Relaxed structures from a DFT study of an O vacancy in amorphous In-Ga-Zn oxide (In:Ga:Zn = 3:1:2)

They can include metastable forms and reference structures, such as a clean host or a free molecule. Learned potentials proposed many of the starting structures, and made any amorphous part.

A periodic cell (Ga12In36O95Zn24, charge +2), relaxed in r2SCAN:
167
Lattice="12.8724 0 0 0 12.8724 0 0 0 12.8724" pbc="T T T"
O 9.688 12.192 0.023
O 0.783 3.03 0.064
O 8.388 9.444 0.094
O 8.787 5.05 0.345
O 4.476 2.484 0.4
Zn 7.975 11.426 0.403
In 2.536 11.999 0.437
In 1.736 7.617 0.463
O 4.007 10.648 0.525
In 11.689 11.742 0.575
Zn 2.432 2.12 0.672
In 6.275 1.425 0.919
Ga 12 2.688 0.898
O 11.83 4.742 1.025
Zn 9.752 1.07 1.116
Ga 7.027 5.248 1.065
O 7.437 7.081 1.338
Ga 5.032 7.45 1.446
Ga 11.92 8.564 1.476
O 11.827 0.757 1.556
Ga 0.909 4.673 1.556
O 10.428 7.441 1.638
O 3.243 7.25 1.747
Zn 10.075 4.988 1.845
O 6.697 3.513 1.854
O 2.244 0.586 2.025
In 4.536 3.988 1.964
In 7.595 9.085 2.039
O 6.947 11.072 2.022
O 8.047 1.068 2.109
O 2.48 3.782 2.101
O 11.459 10.264 2.098
O 0.79 8.682 2.165
Zn 4.908 10.629 2.183
O 10.021 2.957 2.327
O 5.487 5.808 2.349
O 5.255 0.284 2.521
O 12.845 2.948 2.642
O 5.622 8.745 2.619
O 0.955 5.95 2.96
In 0.458 0.806 3.343
In 8.008 2.903 3.301
O 9.099 5.455 3.469
In 2.279 7.981 3.464
In 7.074 12.587 3.511
In 3.672 0.999 3.618
O 3.488 9.954 3.586
Ga 11.289 3.013 3.659
In 9.779 7.406 3.752
O 8.72 9.171 3.781
O 4.303 3.063 3.915
O 0.788 11.709 4.047
In 12.399 9.975 4.092
Zn 2.335 3.732 4.176
Zn 5.922 6.012 4.253
O 11.681 7.883 4.347
O 1.925 1.82 4.648
O 8.846 12.064 4.587
O 11.611 1.434 4.657
In 12.796 6.016 4.725
O 3.837 7.092 4.674
In 5.077 8.968 4.689
O 6.38 10.831 4.778
O 6.839 1.44 4.867
O 6.83 4.402 4.911
O 9.158 2.847 5.031
O 11.447 4.34 4.954
Ga 8.193 10.409 5.042
O 1.196 8.944 5.111
O 6.531 7.556 5.188
In 2.392 10.821 5.196
Zn 10.572 12.694 5.188
O 3.648 12.645 5.424
Zn 5.499 3.094 5.487
In 8.809 4.923 5.549
O 1.847 5.065 5.585
O 11.495 11.092 5.808
O 9.346 6.927 5.91
Ga 8.146 1.663 6.141
Ga 3.199 6.245 6.177
Zn 5.218 11.637 6.175
O 4.147 9.986 6.335
In 10.954 2.731 6.42
O 9.762 0.945 6.728
In 2.59 1.269 6.651
O 12.775 6.535 6.783
O 8.457 9.834 6.788
In 7.655 7.724 6.896
O 4.508 2.36 6.984
Zn 10.928 7.115 7.007
O 4.439 5.282 7.122
Zn 10.275 10.335 7.203
O 1.508 10.657 7.22
O 0.456 0.788 7.333
In 0.75 8.53 7.256
O 9.419 4.029 7.4
O 2.691 7.532 7.447
Zn 0.919 4.947 7.518
O 7.361 2.226 7.739
O 11.468 8.907 7.727
O 6.273 12.1 7.701
O 1.964 2.993 7.765
O 12.247 3.634 7.792
Zn 4.394 8.743 7.804
In 12.676 11.746 7.774
O 7.427 5.851 8.056
O 6.296 8.644 8.132
In 5.576 1.103 8.275
O 3.359 0.345 8.508
Ga 0.427 2.226 8.463
Ga 7.665 3.934 8.544
O 10.757 11.759 8.544
Zn 9.669 0.614 8.618
In 3.695 3.918 8.561
Zn 5.587 6.052 8.566
In 7.235 10.523 8.703
O 10.277 6.532 8.765
In 2.808 11.225 8.942
In 10.722 4.409 9.162
O 5.854 3.959 9.346
O 1.893 5.227 9.284
O 10.544 2.164 9.412
O 3.499 9.315 9.395
O 0.528 8.22 9.472
In 2.473 7.287 9.685
O 0.851 11.426 9.732
Zn 8.582 6.345 9.785
In 10.923 8.34 9.769
O 8.922 9.707 9.778
O 8.453 12.609 9.859
O 4.44 6.582 9.963
O 8.746 4.329 10.076
O 0.39 2.024 10.276
O 5.455 1.145 10.359
Zn 3.367 1.056 10.468
O 3.332 3.127 10.546
O 6.147 10.364 10.599
In 10.082 11.446 10.639
O 12.14 4.561 10.704
Ga 11.442 1.785 10.938
O 3.591 11.622 10.912
Zn 7.529 0.882 11.011
In 1.329 3.97 11.041
O 7.557 7.219 11.1
In 0.569 9.694 11.089
O 11.371 9.9 11.097
Zn 0.739 12.841 11.075
Zn 7.535 9.171 11.21
Zn 5.416 12.106 11.231
O 10.371 6.959 11.341
O 11.668 12.868 11.32
In 5.386 3.315 11.359
Zn 5.691 6.635 11.422
In 4.225 9.58 11.482
O 2.329 8.549 11.594
Zn 8.892 3.611 11.924
O 2.252 0.768 12.035
O 7.307 2.471 12.036
In 12.011 6.008 12.19
O 10.58 2.448 12.471
O 6.7 12.684 12.502
O 5.737 5.043 12.565
O 5.202 8.094 12.603
O 1.284 5.614 12.702
O 12.618 8.026 12.678
O 0.702 11.199 12.671
In 8.992 7.301 12.818

A periodic cell (Ga12In36O95Zn24, charge +2), relaxed in HSE06:
167
Lattice="12.8724 0 0 0 12.8724 0 0 0 12.8724" pbc="T T T"
O 0.82 3.05 0.069
O 8.387 9.465 0.095
O 9.698 12.27 0.229
O 8.791 5.059 0.326
O 4.49 2.505 0.414
In 1.729 7.621 0.444
Zn 7.995 11.457 0.444
O 3.955 10.655 0.526
In 2.497 12.004 0.46
In 11.67 11.781 0.626
Zn 2.453 2.12 0.678
In 6.264 1.43 0.934
Ga 12.05 2.682 0.894
O 11.834 4.729 1.039
Ga 7.028 5.259 1.026
Zn 9.751 1.119 1.214
O 7.467 7.079 1.328
Ga 4.985 7.45 1.439
Ga 11.933 8.577 1.467
O 11.911 0.784 1.58
Ga 0.921 4.684 1.578
O 10.442 7.466 1.616
O 3.211 7.246 1.744
Zn 10.054 4.95 1.827
O 6.7 3.549 1.862
O 2.256 0.588 2.041
In 4.547 3.983 1.989
In 7.558 9.083 2.011
O 6.917 11.067 2.032
O 2.496 3.801 2.12
O 0.801 8.663 2.129
O 11.494 10.268 2.121
O 7.992 1.095 2.157
Zn 4.886 10.616 2.17
O 9.996 2.931 2.343
O 5.477 5.817 2.325
O 5.254 0.313 2.546
O 5.6 8.732 2.606
O 12.851 2.968 2.656
O 0.942 5.95 2.983
In 7.962 2.899 3.331
In 0.473 0.814 3.36
O 9.126 5.476 3.462
In 2.254 7.995 3.454
In 7.058 12.58 3.523
In 3.67 0.998 3.635
O 3.473 9.959 3.58
Ga 11.286 2.999 3.653
In 9.793 7.421 3.715
O 8.684 9.142 3.744
O 4.311 3.055 3.924
In 12.384 9.993 4.11
O 0.785 11.721 4.064
Zn 2.338 3.726 4.185
Zn 6.052 5.997 4.18
O 11.676 7.878 4.345
O 8.834 12.035 4.564
O 11.611 1.431 4.66
O 1.936 1.814 4.665
In 12.786 6.002 4.727
O 3.762 7.145 4.691
In 5.048 8.953 4.672
O 6.37 10.818 4.776
O 6.845 1.437 4.9
O 11.43 4.334 4.946
O 6.878 4.38 4.903
O 9.168 2.841 5.017
Ga 8.18 10.382 5.012
O 1.172 8.971 5.095
O 6.497 7.543 5.168
In 2.387 10.824 5.188
Zn 10.544 12.687 5.194
O 3.635 12.648 5.43
Zn 5.508 3.08 5.49
In 8.876 4.911 5.52
O 1.848 5.051 5.6
O 11.477 11.079 5.801
O 9.333 6.917 5.893
Ga 8.15 1.703 6.159
Ga 3.188 6.246 6.174
Zn 5.21 11.626 6.167
O 4.133 9.981 6.308
In 10.962 2.729 6.409
O 9.759 0.964 6.723
In 2.6 1.266 6.67
O 8.45 9.785 6.745
O 12.777 6.527 6.766
In 7.633 7.701 6.858
O 4.516 2.353 7.004
Zn 10.92 7.109 6.975
O 4.413 5.29 7.142
In 0.752 8.523 7.22
Zn 10.261 10.289 7.209
O 1.501 10.642 7.224
O 0.48 0.769 7.354
O 9.431 4.022 7.383
Zn 0.925 4.934 7.521
O 2.656 7.524 7.453
O 11.496 8.881 7.708
In 12.681 11.733 7.74
O 6.248 12.087 7.716
O 7.358 2.244 7.753
O 1.972 2.971 7.798
O 12.258 3.606 7.781
Zn 4.34 8.754 7.789
O 7.441 5.87 8.078
O 6.251 8.614 8.068
In 5.582 1.098 8.285
O 3.361 0.333 8.509
Ga 0.427 2.207 8.479
Ga 7.667 3.957 8.547
O 10.768 11.764 8.479
Zn 9.679 0.643 8.611
In 3.695 3.913 8.571
Zn 5.585 6.056 8.565
In 7.143 10.462 8.666
O 10.334 6.489 8.756
In 2.787 11.237 8.959
In 10.743 4.378 9.162
O 1.911 5.227 9.294
O 10.578 2.175 9.412
O 5.851 3.976 9.353
O 3.463 9.33 9.39
O 0.524 8.193 9.485
In 2.482 7.287 9.681
In 11.166 8.174 9.749
O 8.822 9.801 9.727
O 0.837 11.417 9.737
Zn 8.63 6.354 9.798
O 8.555 12.699 9.935
O 4.448 6.63 9.961
O 8.768 4.327 10.063
O 0.37 2.003 10.292
O 5.466 1.147 10.356
Zn 3.378 1.045 10.487
In 10.108 11.381 10.507
O 3.336 3.129 10.556
O 6.099 10.342 10.594
O 12.18 4.608 10.682
Ga 11.419 1.738 10.948
O 3.595 11.636 10.905
In 1.328 3.969 11.038
O 11.368 9.837 10.978
Zn 7.551 0.897 11.062
O 7.59 7.251 11.098
In 0.564 9.716 11.108
Zn 0.71 12.832 11.087
Zn 7.558 9.212 11.198
Zn 5.436 12.103 11.218
O 10.393 6.929 11.343
O 11.617 12.817 11.313
In 5.39 3.329 11.361
Zn 5.713 6.676 11.416
In 4.203 9.595 11.483
O 2.31 8.566 11.586
Zn 8.893 3.614 11.918
O 2.239 0.751 12.047
O 7.291 2.496 12.06
In 12.014 5.987 12.225
O 10.625 2.459 12.475
O 5.753 5.061 12.53
O 6.694 12.693 12.522
O 5.167 8.103 12.608
O 1.272 5.625 12.726
O 12.61 8.032 12.66
O 0.66 11.214 12.686
In 9.011 7.325 12.807

A periodic cell (Ga12In36O95Zn24, charge +2), relaxed in r2SCAN:
167
Lattice="12.8724 0 0 0 12.8724 0 0 0 12.8724" pbc="T T T"
O 8.463 9.488 0.032
O 0.797 3.042 0.144
O 8.833 5.047 0.292
O 4.527 2.424 0.388
In 1.771 7.588 0.439
Zn 8.094 11.441 0.394
O 3.952 10.589 0.544
In 2.523 11.991 0.5
O 9.712 12.412 0.592
Zn 2.472 2.086 0.698
In 11.707 11.863 0.658
In 6.277 1.36 0.929
Ga 11.961 2.635 0.894
Ga 7.091 5.261 1.048
O 11.859 4.742 1.067
O 7.498 7.099 1.281
Ga 5.035 7.487 1.421
Ga 11.96 8.598 1.421
Ga 0.943 4.598 1.512
O 12.201 0.805 1.582
Zn 9.586 1.143 1.556
O 10.47 7.502 1.57
O 3.259 7.222 1.746
O 6.727 3.573 1.82
Zn 10.033 4.811 1.819
In 4.596 4.031 1.881
In 7.615 9.085 1.978
O 7.019 11.066 1.99
O 2.376 0.586 2.08
O 10.378 2.807 2.148
O 2.59 3.742 2.064
O 11.575 10.281 2.109
Zn 4.957 10.755 2.15
O 0.803 8.532 2.158
O 5.524 5.863 2.322
O 7.829 1.217 2.368
O 5.232 0.082 2.527
O 5.63 8.795 2.571
O 0.186 3.03 2.864
O 1.066 5.721 3.072
In 0.605 0.816 3.364
O 9.104 5.45 3.369
In 2.349 8.018 3.46
O 3.493 9.953 3.587
In 7.114 12.482 3.553
In 3.817 1.051 3.684
In 7.097 2.819 3.71
Ga 11.392 2.979 3.671
In 9.812 7.37 3.657
O 8.761 9.124 3.705
O 4.812 2.959 3.853
Zn 1.884 3.805 4.006
In 12.432 9.97 4.096
O 0.836 11.717 4.091
Zn 5.925 6.116 4.194
O 11.69 7.856 4.344
O 8.938 11.942 4.53
O 11.636 1.422 4.696
O 2.078 1.908 4.662
In 12.771 6.026 4.73
O 3.874 7.086 4.678
In 5.112 9.014 4.661
O 6.438 10.781 4.804
O 8.912 2.753 4.9
O 11.318 4.331 4.949
Ga 8.252 10.309 5.009
O 6.707 1.091 5.096
O 6.75 4.534 5.058
O 6.579 7.622 5.125
O 1.22 8.93 5.096
In 2.437 10.835 5.212
Zn 10.598 12.656 5.17
In 8.913 4.826 5.401
O 3.668 12.666 5.463
O 1.827 5.033 5.639
Zn 5.137 3.661 5.798
O 9.357 6.848 5.834
O 11.534 11.049 5.795
Ga 3.178 6.225 6.145
Ga 8.101 1.586 6.167
Zn 5.274 11.693 6.153
O 4.189 10.015 6.327
In 10.918 2.674 6.423
O 9.748 0.899 6.687
In 2.608 1.298 6.689
O 12.775 6.508 6.787
In 7.68 7.624 6.848
O 8.482 9.726 6.753
Zn 10.913 7.083 6.932
O 4.447 5.195 7.038
O 4.475 2.414 7.097
In 0.774 8.495 7.221
Zn 10.29 10.259 7.165
O 1.541 10.612 7.228
O 0.482 0.765 7.325
O 9.422 3.975 7.338
O 2.716 7.498 7.435
Zn 0.934 4.904 7.527
O 12.259 3.602 7.745
O 11.507 8.851 7.678
In 12.711 11.714 7.716
O 6.281 12.064 7.743
O 7.403 2.162 7.808
Zn 4.376 8.731 7.759
O 1.945 2.965 7.861
O 7.455 5.812 8.066
O 6.269 8.515 8.078
In 5.586 1.089 8.285
O 10.775 11.739 8.429
O 3.385 0.332 8.522
Ga 0.383 2.181 8.488
Ga 7.702 3.902 8.522
Zn 9.639 0.601 8.576
Zn 5.626 6.024 8.559
In 7.16 10.395 8.627
In 3.674 3.923 8.661
O 10.311 6.46 8.706
In 2.825 11.219 8.949
In 10.765 4.361 9.136
O 10.659 2.097 9.298
O 1.938 5.219 9.287
O 5.867 3.953 9.352
O 3.512 9.297 9.38
O 0.549 8.178 9.463
In 2.509 7.273 9.687
In 11.172 8.133 9.711
O 8.856 9.708 9.683
O 0.853 11.407 9.734
Zn 8.638 6.314 9.785
O 4.455 6.508 9.94
O 8.585 12.65 9.949
O 8.799 4.277 10.044
O 0.369 1.943 10.31
O 5.49 1.138 10.375
In 10.143 11.296 10.415
Zn 3.392 1.003 10.519
O 3.332 3.095 10.618
O 12.232 4.626 10.633
O 6.139 10.319 10.571
Ga 11.403 1.669 10.901
O 3.643 11.641 10.899
O 11.382 9.779 10.973
Zn 7.616 0.895 11.057
In 1.332 3.919 11.06
O 7.596 7.208 11.08
In 0.583 9.69 11.114
Zn 0.712 12.797 11.108
Zn 7.576 9.17 11.175
Zn 5.504 12.095 11.171
O 10.415 6.878 11.296
O 11.57 12.744 11.345
In 5.432 3.285 11.373
Zn 5.725 6.617 11.401
In 4.237 9.596 11.484
O 2.35 8.537 11.573
Zn 8.956 3.569 11.911
O 2.231 0.737 12.07
O 7.343 2.464 12.073
In 12.031 5.963 12.223
O 10.668 2.519 12.34
O 6.766 12.648 12.499
O 5.748 5.037 12.57
O 12.655 8.027 12.628
O 5.205 8.076 12.565
O 1.313 5.595 12.705
O 0.683 11.2 12.684
In 9.059 7.306 12.776

A periodic cell (Ga12In36O95Zn24, charge +2), relaxed in HSE06:
167
Lattice="12.8724 0 0 0 12.8724 0 0 0 12.8724" pbc="T T T"
O 8.447 9.48 0.047
O 0.794 3.038 0.129
O 8.828 5.046 0.293
O 4.55 2.425 0.385
In 1.763 7.568 0.431
Zn 8.102 11.441 0.421
O 3.945 10.612 0.541
In 2.509 11.991 0.497
O 9.728 12.392 0.644
Zn 2.475 2.08 0.697
In 11.712 11.856 0.679
In 6.279 1.357 0.926
Ga 11.968 2.618 0.901
Ga 7.079 5.262 1.025
O 11.857 4.732 1.063
O 7.496 7.091 1.28
Ga 5.013 7.489 1.42
Ga 11.967 8.583 1.433
Ga 0.943 4.572 1.494
O 12.213 0.786 1.584
Zn 9.585 1.131 1.592
O 10.462 7.519 1.573
O 6.725 3.591 1.834
Zn 10.023 4.793 1.819
O 3.24 7.254 1.752
In 4.602 4.014 1.889
O 2.603 3.728 2.033
In 7.595 9.073 1.975
O 7.02 11.058 2.009
O 2.382 0.57 2.081
O 11.622 10.271 2.126
Zn 4.964 10.771 2.14
O 10.388 2.796 2.155
O 0.801 8.455 2.16
O 5.496 5.862 2.303
O 7.812 1.222 2.367
O 5.239 0.094 2.54
O 5.617 8.792 2.57
O 0.187 2.977 2.831
O 1.042 5.614 3.091
In 0.616 0.807 3.36
O 9.137 5.467 3.383
In 2.376 8.099 3.453
O 3.499 9.985 3.598
In 7.115 12.487 3.557
In 3.812 1.048 3.684
In 7.084 2.816 3.711
Ga 11.415 2.969 3.666
In 9.823 7.381 3.656
O 8.733 9.101 3.699
O 4.811 2.948 3.851
Zn 1.869 3.811 3.989
In 12.428 9.984 4.119
O 0.838 11.725 4.108
Zn 5.937 6.123 4.166
O 11.694 7.852 4.336
O 8.94 11.932 4.509
O 11.631 1.427 4.706
O 2.082 1.909 4.657
In 12.775 6.031 4.722
O 3.845 7.126 4.682
In 5.115 9.027 4.66
O 6.441 10.786 4.806
O 8.892 2.778 4.896
O 11.339 4.32 4.935
O 6.741 4.537 5.046
Ga 8.254 10.306 4.995
O 6.726 1.097 5.092
O 6.553 7.621 5.131
O 1.215 8.958 5.089
In 2.435 10.85 5.226
Zn 10.583 12.661 5.186
In 8.898 4.837 5.391
O 3.659 12.677 5.466
O 1.833 5.044 5.65
Zn 5.129 3.661 5.802
O 9.345 6.846 5.845
O 11.53 11.047 5.796
Ga 3.172 6.239 6.141
Ga 8.096 1.624 6.173
Zn 5.272 11.692 6.153
O 4.185 10.021 6.312
In 10.906 2.702 6.401
O 9.739 0.933 6.684
In 2.606 1.3 6.691
O 8.493 9.717 6.73
O 12.777 6.515 6.767
In 7.666 7.635 6.836
Zn 10.909 7.071 6.941
O 4.427 5.191 7.038
O 4.469 2.409 7.109
In 0.776 8.492 7.214
Zn 10.298 10.236 7.176
O 1.536 10.605 7.236
O 0.505 0.747 7.341
O 9.419 3.985 7.323
O 2.707 7.505 7.435
Zn 0.935 4.899 7.516
O 12.254 3.591 7.735
O 11.521 8.833 7.69
In 12.72 11.71 7.711
O 7.379 2.192 7.799
Zn 4.36 8.754 7.764
O 6.268 12.07 7.754
O 1.939 2.955 7.862
O 6.264 8.547 8.043
O 7.456 5.831 8.076
In 5.582 1.092 8.288
O 10.794 11.742 8.41
O 3.383 0.323 8.519
Ga 0.374 2.174 8.483
Ga 7.703 3.921 8.52
Zn 9.671 0.614 8.572
Zn 5.612 5.994 8.553
In 7.127 10.396 8.628
In 3.658 3.909 8.657
O 10.343 6.439 8.726
In 2.812 11.228 8.968
In 10.774 4.342 9.138
O 10.687 2.105 9.303
O 1.954 5.216 9.287
O 5.855 3.963 9.353
O 3.494 9.313 9.384
O 0.571 8.165 9.462
In 2.521 7.275 9.679
In 11.248 8.074 9.717
O 8.815 9.771 9.677
O 0.852 11.397 9.742
Zn 8.655 6.31 9.796
O 4.469 6.56 9.929
O 8.81 4.271 10.033
O 8.648 12.694 9.977
O 0.369 1.942 10.305
O 5.495 1.134 10.368
In 10.162 11.287 10.381
Zn 3.397 1.005 10.521
O 3.332 3.099 10.615
O 12.243 4.64 10.625
O 6.117 10.31 10.576
Ga 11.408 1.657 10.908
O 11.393 9.76 10.913
O 3.642 11.641 10.903
Zn 7.614 0.892 11.067
In 1.325 3.915 11.051
O 7.615 7.22 11.085
In 0.582 9.687 11.118
Zn 0.703 12.788 11.116
Zn 7.582 9.185 11.174
Zn 5.505 12.088 11.178
O 10.428 6.88 11.317
In 5.434 3.289 11.37
Zn 5.732 6.638 11.401
O 11.566 12.734 11.351
In 4.22 9.6 11.488
O 2.339 8.539 11.579
Zn 8.955 3.567 11.913
O 2.232 0.725 12.072
O 7.333 2.47 12.073
In 12.028 5.946 12.234
O 10.681 2.514 12.34
O 5.757 5.038 12.544
O 6.77 12.649 12.509
O 12.651 8.02 12.632
O 5.179 8.08 12.569
O 1.304 5.588 12.706
O 0.675 11.192 12.691
In 9.059 7.31 12.783

A periodic cell (Ga12In36O95Zn24, charge +2), relaxed in r2SCAN:
167
Lattice="12.8724 0 0 0 12.8724 0 0 0 12.8724" pbc="T T T"
O 0.674 2.958 0.024
O 9.679 12.098 0.014
O 8.358 9.404 0.112
O 4.521 2.411 0.357
O 8.77 5.032 0.367
Zn 7.943 11.372 0.389
In 2.551 11.977 0.405
In 1.75 7.514 0.472
Zn 2.403 2.071 0.626
O 3.985 10.593 0.563
In 11.685 11.665 0.577
In 6.287 1.387 0.919
Ga 11.909 2.621 0.902
O 11.811 4.724 1.039
Zn 9.73 0.965 1.103
Ga 7.02 5.227 1.106
O 7.414 7.066 1.369
Ga 0.886 4.513 1.497
Ga 5.043 7.429 1.482
Ga 11.915 8.468 1.502
O 11.758 0.676 1.558
O 10.398 7.387 1.665
O 3.249 7.228 1.795
O 6.703 3.483 1.87
O 2.515 3.643 1.875
In 4.539 3.961 1.908
Zn 10.068 4.989 1.868
O 2.224 0.532 2.011
O 6.942 11.061 2.039
O 8.055 1.041 2.111
In 7.585 9.069 2.071
O 11.542 10.182 2.119
O 0.754 8.332 2.228
Zn 4.916 10.642 2.2
O 10.051 2.946 2.331
O 5.475 5.779 2.373
O 5.238 0.276 2.539
O 12.837 2.844 2.595
O 5.609 8.74 2.654
O 1.097 5.44 3.146
In 0.445 0.765 3.338
In 8.041 2.887 3.287
O 9.067 5.421 3.494
In 2.373 8.073 3.501
In 7.06 12.585 3.528
In 3.635 1.048 3.59
O 3.493 9.974 3.623
Ga 11.325 3.005 3.662
In 9.755 7.37 3.787
O 8.74 9.167 3.795
O 4.228 3.121 3.89
Zn 2.2 3.838 4.075
O 0.763 11.678 4.066
In 12.362 9.944 4.154
Zn 5.849 6.015 4.292
O 11.679 7.823 4.352
O 1.889 1.864 4.616
O 8.842 12.055 4.581
O 11.597 1.421 4.665
O 3.859 7.102 4.727
In 5.109 8.99 4.736
In 12.825 6.002 4.76
O 6.381 10.833 4.801
O 6.814 1.436 4.87
O 6.77 4.418 4.949
O 9.121 2.857 5.049
O 11.47 4.316 4.958
O 1.191 8.946 5.123
Ga 8.198 10.406 5.055
O 6.55 7.559 5.195
In 2.375 10.843 5.232
Zn 10.557 12.693 5.201
O 3.622 12.669 5.41
Zn 5.439 3.101 5.455
In 8.728 4.922 5.582
O 1.846 5.083 5.717
O 11.462 11.073 5.823
O 9.327 6.915 5.934
Ga 8.112 1.667 6.152
Ga 3.196 6.257 6.231
Zn 5.196 11.668 6.176
In 10.924 2.736 6.412
O 4.137 10.008 6.358
In 2.565 1.294 6.625
O 9.733 0.943 6.73
O 12.748 6.546 6.814
O 8.446 9.833 6.804
In 7.642 7.726 6.926
O 4.484 2.364 6.978
Zn 10.907 7.104 7.03
O 4.442 5.298 7.169
Zn 10.258 10.324 7.237
O 1.49 10.643 7.244
O 0.44 0.768 7.32
In 0.736 8.52 7.29
O 9.391 4.023 7.412
Zn 0.899 4.944 7.547
O 2.688 7.557 7.485
O 6.262 12.105 7.7
O 7.342 2.217 7.759
O 1.949 2.964 7.8
O 12.224 3.619 7.797
Zn 4.382 8.762 7.833
O 11.455 8.902 7.754
In 12.665 11.734 7.801
O 7.415 5.848 8.078
O 6.283 8.659 8.149
In 5.549 1.103 8.268
O 3.342 0.33 8.507
Ga 0.398 2.202 8.453
Zn 9.643 0.598 8.617
In 3.677 3.916 8.57
Ga 7.642 3.923 8.567
Zn 5.582 6.054 8.609
O 10.745 11.753 8.561
In 7.23 10.541 8.722
O 10.263 6.522 8.789
In 2.794 11.22 8.973
In 10.696 4.388 9.164
O 1.875 5.217 9.305
O 10.51 2.144 9.42
O 5.838 3.947 9.37
O 3.483 9.314 9.43
O 0.513 8.199 9.502
In 2.465 7.271 9.709
Zn 8.572 6.331 9.806
In 10.913 8.325 9.796
O 8.913 9.684 9.793
O 0.834 11.4 9.754
O 8.424 12.565 9.845
O 4.429 6.576 10.002
O 8.727 4.318 10.092
O 0.36 1.99 10.264
Zn 3.348 1.063 10.449
O 5.44 1.117 10.353
O 3.312 3.115 10.552
O 6.134 10.347 10.613
O 12.11 4.531 10.705
In 10.069 11.424 10.653
Ga 11.418 1.765 10.94
Zn 7.514 0.857 10.994
In 1.296 3.929 11.031
O 3.57 11.594 10.962
O 7.534 7.189 11.121
In 0.565 9.655 11.122
O 11.365 9.884 11.129
Zn 0.71 12.826 11.079
Zn 7.518 9.14 11.21
Zn 5.4 12.092 11.226
O 11.648 12.849 11.332
In 5.38 3.28 11.372
O 10.351 6.944 11.365
Zn 5.673 6.598 11.465
In 4.22 9.548 11.511
O 2.327 8.499 11.625
Zn 8.872 3.592 11.94
O 2.234 0.751 12.014
O 7.308 2.438 12.027
In 11.989 5.973 12.194
O 10.516 2.397 12.469
O 6.7 12.649 12.495
O 5.715 5.006 12.611
O 5.193 8.065 12.635
O 1.264 5.545 12.697
O 12.619 7.985 12.689
O 0.707 11.158 12.688
In 8.963 7.272 12.836
